Relaxed structures from a DFT study of an O vacancy near the interface of amorphous Al2O3 on amorphous InGaZnO4

They can include metastable forms and reference structures, such as a clean host or a free molecule. Learned potentials proposed many of the starting structures, and made any amorphous part.

A periodic cell (Al52Ga20In20O157Zn20, charge +1, net moment 1 μB), relaxed in HSE06:
269
Lattice="11 0 0 0 11 0 0 0 25.6374" pbc="T T T"
O 7.575 9.464 0.223
O 0.264 9.906 0.221
Ga 8.3 3.751 0.296
In 2.585 3.954 0.479
O 5.686 7.189 0.618
Zn 6.92 0.232 0.654
Zn 3.545 0.551 0.668
In 9.407 9.075 1.041
Ga 5.685 5.31 1.058
O 8.974 5.326 1.069
In 10.949 6.133 1.147
In 3.575 7.518 1.059
O 1.391 7.709 1.115
O 5.845 3.232 1.165
O 3.833 5.397 1.287
O 3.064 2.217 1.633
O 9.084 2.683 1.607
Zn 10.992 2.89 1.609
O 3.335 9.818 1.586
O 0.393 0.958 1.718
Zn 1.456 9.645 1.814
O 0.913 4.479 2.186
O 5.815 0.29 2.33
O 9.65 7.537 2.517
O 8.797 10.571 2.47
Ga 5.804 2.115 2.557
O 6.375 5.581 2.848
Zn 8.434 5.806 2.916
Ga 10.362 0.298 3.067
O 4.288 7.711 3.07
Ga 2.846 2.026 3.428
Zn 8.843 2.872 3.505
O 0.401 9.729 3.483
In 4.263 9.889 3.463
O 1.054 6.721 3.717
O 7.155 2.065 3.813
O 4.6 2.676 3.874
Ga 10.737 7.984 3.947
Zn 4.99 4.684 3.959
Ga 1.354 4.88 3.963
O 2.906 0.362 4.145
In 7.364 10.912 4.109
O 9.295 4.558 4.259
Zn 2.87 7.13 4.252
In 6 7.338 4.281
O 1.653 3.019 4.363
O 6.007 9.397 4.428
O 10.115 1.462 4.471
O 3.214 5.198 4.567
O 7.882 6.921 4.992
Zn 1.596 10.19 5.023
O 2.958 8.839 5.126
Ga 5.713 2.418 5.484
O 6.165 4.224 5.515
O 8.729 10.072 5.481
Zn 0.128 2.964 5.648
O 10.618 8.132 5.745
O 6.587 0.896 5.938
O 0.857 4.912 5.892
In 8.215 5.028 5.931
O 5.077 6.861 6.149
In 9.76 0.541 6.446
In 2.796 4.045 6.363
In 8.631 8.238 6.542
O 4.152 2.334 6.583
Zn 0.268 6.549 6.699
O 0.805 10.744 6.724
In 3.862 8.313 6.919
O 9.748 2.596 7.033
Zn 2.757 0.949 7.086
O 1.504 2.525 7.163
O 4.155 10.412 7.296
Zn 5.624 5.414 7.404
O 9.374 6.33 7.351
O 1.727 7.704 7.61
In 6.365 10.83 7.655
O 7.415 4.455 7.777
O 7.067 8.834 7.822
Ga 0.817 9.312 7.906
O 3.99 4.506 8.005
O 8.438 0.435 8.122
In 8.079 2.567 8.458
Ga 4.418 2.727 8.542
O 6.085 1.891 8.652
O 10.142 9.094 8.682
In 0.255 3.023 8.766
Zn 8.545 5.545 8.986
O 4.19 8.343 9.018
O 3.324 1.188 9.13
Ga 3.882 10.25 9.184
O 1.975 9.791 9.343
O 5.931 6.109 9.352
O 9.436 3.814 9.582
Zn 2.288 7.621 9.566
In 6.277 8.156 9.634
O 10.928 1.171 9.67
O 5.69 10.387 9.804
In 9.357 10.908 9.934
O 1.682 3.902 9.971
Zn 1.641 0.513 10.146
O 8.351 7.062 10.239
Ga 10 7.927 10.165
O 4.518 3.417 10.373
Ga 4.717 5.264 10.424
O 0.521 6.973 10.399
Zn 6.142 1.256 10.552
O 8.097 1.497 10.585
O 3.248 6.437 10.781
Ga 2.848 2.986 11.144
O 9.747 9.398 11.331
In 1.258 5.372 11.544
In 9.251 2.889 11.581
O 2.132 1.411 11.741
O 3.393 9.357 11.9
Zn 7.525 6.284 11.951
Ga 4.224 7.515 12.017
O 5.899 8.419 11.957
O 5.431 5.832 12.137
O 5.289 1.224 12.248
O 10.964 3.765 12.154
O 8.126 4.511 12.383
Zn 4.995 10.344 12.426
O 2.827 4.231 12.472
O 10.072 1.272 12.915
Ga 0.937 1.284 13.128
Ga 9.787 8.923 13.116
O 8.296 7.733 13.23
O 0.541 8.265 13.448
Ga 2.269 9.122 13.359
Zn 4.238 4.913 13.481
O 3.265 7.326 13.541
Ga 5.754 2.233 13.685
O 0.713 5.601 13.653
Ga 6.688 8.43 13.77
Al 0.14 3.992 13.893
O 7.572 2.429 14.03
O 1.495 10.753 13.959
Al 8.06 4.132 14.074
O 6.227 10.172 14.065
O 1.112 2.623 14.342
O 9.486 9.948 14.589
Al 0.667 6.962 14.67
In 9.227 1.088 14.838
O 9.627 3.917 14.831
O 7.424 5.517 14.997
O 3.095 9.224 15.115
O 5.755 7.606 15.237
O 4.163 5.667 15.328
Al 3.644 7.509 15.344
O 5.256 1.491 15.364
O 10.19 7.207 15.587
Al 6.138 10.963 15.642
Al 1.944 10.43 15.706
O 1.994 6.754 15.776
O 3.082 3.418 15.886
Al 5.836 5.75 15.878
Al 9.844 8.959 16.028
Al 1.409 2.523 16.125
Al 8.614 6.486 16.07
O 7.78 0.311 16.211
Al 2.458 5.048 16.167
O 2.254 1.002 16.334
O 8.201 8.253 16.345
O 10.539 1.889 16.381
O 0.727 4.264 16.381
O 0.459 9.643 16.4
Al 4.575 2.749 16.476
Al 9.904 3.587 16.692
O 5.785 4.086 16.694
O 5.52 9.771 16.782
Al 6.534 8.264 16.935
O 8.105 2.761 17.218
O 8.919 5.108 17.155
O 6.703 6.412 17.337
O 3.985 7.659 17.292
Al 7.312 4.255 17.601
O 2.718 10.142 17.69
Al 7.899 1.124 17.788
O 2.61 5.221 17.918
Al 4.198 9.313 17.856
O 4.293 1.928 17.977
O 1.53 2.535 18.118
Al 0.974 9.56 18.12
Al 2.622 1.029 18.188
Al 2.769 6.888 18.373
O 10.289 3.475 18.532
Al 1.146 4.312 18.551
O 1.387 7.925 18.575
O 10.201 9.068 18.601
O 6.486 0.519 18.659
O 9.341 0.782 18.741
Al 10.894 1.784 18.741
O 6.752 8.497 18.706
O 0.097 5.73 18.849
O 0.872 0.187 18.864
Al 7.211 6.775 19.139
Al 9.457 5.022 19.234
O 7.458 4.715 19.3
O 8.941 6.805 19.319
Al 10.698 7.408 19.28
Al 5.115 1.478 19.509
O 4.561 9.33 19.631
Al 9.489 10.283 19.673
Al 6.384 9.955 19.811
O 3.345 0.835 19.909
O 3.48 6.753 19.98
O 1.848 4.262 20.323
O 5.96 6.372 20.331
O 0.443 1.893 20.502
O 5.991 2.784 20.46
O 7.998 10.171 20.514
Al 0.974 0.175 20.755
Al 6.15 4.606 20.783
Al 4.868 7.749 20.762
O 2.044 9.725 20.844
O 5.581 0.331 20.9
O 9.77 4.696 20.955
Al 2.946 5.462 21.049
O 0.109 7.438 21.003
Al 3.743 10.405 20.978
O 10.435 10.366 21.108
O 6.225 8.765 21.447
Al 1.308 3.02 21.466
O 4.373 4.553 21.619
Al 6.606 1.651 21.823
Al 0.071 5.761 21.825
Al 1.654 8.154 21.775
O 3.635 8.307 21.999
Al 7.599 9.616 22.143
O 8.262 2.343 22.249
O 1.85 6.287 22.159
O 7.181 4.852 22.294
Al 8.863 4.196 22.398
O 2.686 2.451 22.491
O 1.009 0.427 22.558
O 0.465 3.996 22.638
O 3.865 10.938 22.766
Al 4.144 3.354 22.905
Al 10.604 10.225 22.891
O 7.003 0.104 23.013
O 9.058 9.067 22.999
O 5.605 2.38 23.125
O 9.791 5.928 23.094
Al 2.469 0.856 23.312
O 0.752 8.827 23.273
O 5.035 6.471 23.545
Al 4.152 7.937 23.626
Al 6.572 5.764 23.697
Al 5.355 10.851 23.73
Al 9.284 7.451 23.762
Al 8.7 1.719 23.864
O 9.989 0.527 24.181
O 9.315 3.54 24.192
O 7.583 7.159 24.184
O 5.374 9.142 24.236
Al 0.099 3.933 24.323
O 4.062 3.478 24.669
O 2.836 8.056 24.758
O 2.143 0.54 24.969
Al 5.717 2.653 25.015
Al 1.044 8.386 25.007
O 6.684 4.614 25.086
O 5.199 0.818 25.225
O 7.504 1.964 25.174
O 1 5.128 25.221
O 10.266 7.655 25.23
Al 6.56 8.221 25.18
O 0.571 2.568 25.325
Al 0.433 0.741 25.487

A periodic cell (Al52Ga20In20O157Zn20), relaxed in HSE06:
269
Lattice="11 0 0 0 11 0 0 0 25.6374" pbc="T T T"
O 7.574 9.455 0.217
O 0.266 9.898 0.215
Ga 8.302 3.744 0.292
In 2.582 3.946 0.474
Zn 6.911 0.221 0.644
O 5.695 7.186 0.63
Zn 3.545 0.544 0.665
In 9.406 9.066 1.037
Ga 5.684 5.302 1.059
O 8.974 5.318 1.071
In 10.948 6.124 1.145
In 3.576 7.511 1.054
O 1.389 7.7 1.108
O 5.835 3.219 1.164
O 3.832 5.391 1.274
O 3.058 2.21 1.629
O 9.082 2.677 1.604
Zn 10.991 2.879 1.604
O 3.338 9.803 1.574
O 0.388 0.948 1.712
Zn 1.459 9.636 1.809
O 0.913 4.467 2.181
O 5.808 0.278 2.315
O 9.655 7.525 2.513
O 8.804 10.554 2.47
Ga 5.812 2.1 2.556
O 6.375 5.563 2.848
Zn 8.436 5.793 2.924
Ga 10.369 0.282 3.069
O 4.29 7.696 3.064
Ga 2.848 2.016 3.426
Zn 8.85 2.855 3.508
O 0.41 9.716 3.48
In 4.268 9.873 3.453
O 1.065 6.709 3.704
O 7.167 2.037 3.803
O 4.605 2.654 3.874
Ga 10.745 7.969 3.942
Zn 5.002 4.663 3.973
Ga 1.357 4.867 3.96
O 2.902 0.341 4.116
In 7.375 10.896 4.116
O 9.297 4.544 4.258
Zn 2.88 7.112 4.257
In 6.003 7.321 4.283
O 1.651 3.004 4.361
O 6.019 9.38 4.405
O 10.12 1.448 4.469
O 3.219 5.178 4.557
O 7.885 6.901 4.993
Zn 1.607 10.176 5.027
O 2.969 8.826 5.119
Ga 5.704 2.393 5.499
O 6.179 4.191 5.512
O 8.742 10.061 5.484
Zn 0.128 2.96 5.66
O 10.619 8.111 5.736
O 6.576 0.867 5.934
O 0.863 4.908 5.883
In 8.224 5.007 5.941
O 5.066 6.842 6.139
In 2.796 4.029 6.363
In 9.768 0.535 6.458
O 4.144 2.313 6.583
In 8.64 8.224 6.552
Zn 0.28 6.543 6.71
O 0.813 10.732 6.722
In 3.865 8.306 6.924
O 9.734 2.595 7.023
Zn 2.748 0.938 7.116
O 1.495 2.522 7.168
O 4.149 10.401 7.297
Zn 5.625 5.419 7.426
O 9.386 6.311 7.351
O 1.731 7.703 7.611
In 6.373 10.814 7.668
O 7.417 4.45 7.784
O 7.064 8.806 7.815
Ga 0.823 9.311 7.923
O 3.993 4.49 7.985
O 8.444 0.421 8.122
In 8.083 2.559 8.476
Ga 4.424 2.721 8.555
O 6.09 1.882 8.658
O 10.142 9.078 8.673
In 0.264 3.023 8.793
Zn 8.553 5.535 8.995
O 4.197 8.337 9.012
O 3.333 1.173 9.129
Ga 3.896 10.238 9.196
O 5.919 6.105 9.348
O 1.981 9.784 9.353
O 10.959 1.133 9.614
O 9.443 3.807 9.588
Zn 2.296 7.634 9.585
In 6.279 8.149 9.656
O 5.717 10.376 9.776
In 9.369 10.911 9.944
O 1.691 3.914 9.975
Zn 1.665 0.508 10.169
O 8.351 7.053 10.237
Ga 10 7.918 10.169
O 4.518 3.421 10.365
O 0.526 6.975 10.402
Ga 4.719 5.269 10.454
Zn 6.154 1.244 10.58
O 8.117 1.506 10.566
O 3.254 6.452 10.786
Ga 2.851 3.015 11.168
O 9.74 9.393 11.325
In 9.24 2.892 11.615
In 1.297 5.398 11.575
O 2.137 1.434 11.746
O 3.415 9.382 11.89
Zn 7.508 6.276 11.962
O 5.905 8.415 11.96
O 10.968 3.783 12.148
O 5.445 5.849 12.135
Ga 4.244 7.471 12.067
O 5.354 1.209 12.278
O 8.127 4.51 12.395
O 2.881 4.286 12.461
Zn 4.996 10.364 12.477
O 10.09 1.263 12.887
Ga 0.942 1.302 13.134
Ga 9.787 8.918 13.115
O 8.306 7.719 13.232
O 0.54 8.284 13.444
Ga 2.288 9.138 13.352
Zn 4.499 4.505 13.472
O 3.214 7.388 13.544
Ga 5.712 2.382 13.684
O 0.713 5.614 13.664
Ga 6.696 8.417 13.771
Al 0.119 4.013 13.888
O 7.619 2.384 14.019
O 1.498 10.765 13.952
Al 8.023 4.106 14.084
O 6.249 10.148 14.079
O 1.099 2.65 14.343
O 9.475 9.952 14.578
Al 0.676 6.984 14.67
In 9.2 1.093 14.815
O 9.616 3.96 14.837
O 7.417 5.509 15.011
O 3.094 9.242 15.139
O 5.749 7.599 15.232
O 4.134 5.681 15.324
Al 3.632 7.505 15.334
O 5.277 1.481 15.373
O 10.188 7.219 15.577
Al 6.15 10.972 15.632
Al 1.927 10.438 15.696
O 1.98 6.773 15.798
O 3.067 3.406 15.908
Al 5.804 5.735 15.862
Al 8.619 6.479 16.046
Al 9.825 8.966 16.019
Al 1.397 2.536 16.128
Al 2.502 5.061 16.142
O 7.794 0.294 16.228
O 2.224 1.004 16.338
O 8.19 8.239 16.343
O 10.521 1.901 16.365
O 0.724 4.271 16.42
O 0.443 9.652 16.398
Al 4.579 2.733 16.453
Al 9.888 3.592 16.687
O 5.761 4.088 16.715
O 5.526 9.778 16.783
Al 6.515 8.253 16.924
O 8.091 2.781 17.215
O 8.914 5.124 17.168
O 6.673 6.402 17.343
O 3.982 7.676 17.295
Al 7.293 4.279 17.594
O 2.707 10.157 17.711
Al 7.896 1.139 17.779
Al 4.191 9.33 17.838
O 2.613 5.231 17.908
O 4.281 1.925 17.971
O 1.515 2.532 18.13
Al 0.962 9.569 18.115
Al 2.615 1.039 18.182
Al 2.757 6.9 18.351
O 10.274 3.48 18.531
Al 1.134 4.327 18.498
O 1.374 7.936 18.578
O 10.188 9.074 18.602
O 6.486 0.534 18.665
O 6.743 8.499 18.703
O 9.33 0.801 18.751
Al 10.886 1.795 18.75
O 0.088 5.739 18.849
O 0.849 0.186 18.877
Al 7.2 6.778 19.129
Al 9.448 5.028 19.222
O 7.447 4.719 19.304
O 8.929 6.81 19.332
Al 10.686 7.416 19.277
Al 5.108 1.489 19.498
O 4.556 9.346 19.625
Al 9.486 10.296 19.668
Al 6.381 9.965 19.794
O 3.33 0.854 19.916
O 3.47 6.766 19.965
O 1.839 4.269 20.306
O 5.954 6.381 20.335
O 0.431 1.893 20.515
O 5.979 2.792 20.46
O 7.992 10.174 20.509
Al 4.857 7.761 20.741
Al 0.968 0.175 20.756
Al 6.147 4.615 20.773
O 5.572 0.34 20.897
O 9.763 4.697 20.949
O 2.046 9.73 20.854
Al 2.939 5.467 21.024
O 0.102 7.442 21.002
Al 3.742 10.425 20.964
O 10.427 10.367 21.111
Al 1.31 3.03 21.45
O 6.212 8.773 21.449
O 4.365 4.563 21.616
Al 6.596 1.656 21.814
Al 0.067 5.759 21.809
Al 1.655 8.15 21.767
O 3.631 8.285 21.999
O 1.844 6.283 22.148
Al 7.593 9.616 22.132
O 8.255 2.34 22.244
O 7.177 4.849 22.293
Al 8.859 4.193 22.388
O 2.682 2.451 22.486
O 1.003 0.419 22.565
O 0.462 3.993 22.631
O 3.861 10.934 22.762
Al 4.139 3.359 22.896
Al 10.6 10.217 22.888
O 7 0.103 23.011
O 9.049 9.063 22.996
O 5.602 2.386 23.121
O 9.791 5.923 23.09
Al 2.466 0.856 23.307
O 0.747 8.818 23.27
O 5.033 6.458 23.581
Al 4.15 7.924 23.622
Al 6.573 5.754 23.699
Al 5.351 10.84 23.721
Al 9.284 7.447 23.754
Al 8.691 1.711 23.857
O 9.981 0.52 24.181
O 9.311 3.534 24.187
O 7.584 7.149 24.183
O 5.37 9.133 24.236
Al 0.096 3.928 24.314
O 4.056 3.473 24.664
O 2.833 8.049 24.755
O 2.143 0.54 24.966
Al 5.711 2.646 25.01
Al 1.042 8.377 25.002
O 6.685 4.605 25.09
O 5.195 0.81 25.214
O 7.5 1.958 25.171
O 0.996 5.121 25.218
O 10.262 7.648 25.226
Al 6.558 8.21 25.176
O 0.565 2.563 25.319
Al 0.43 0.735 25.48
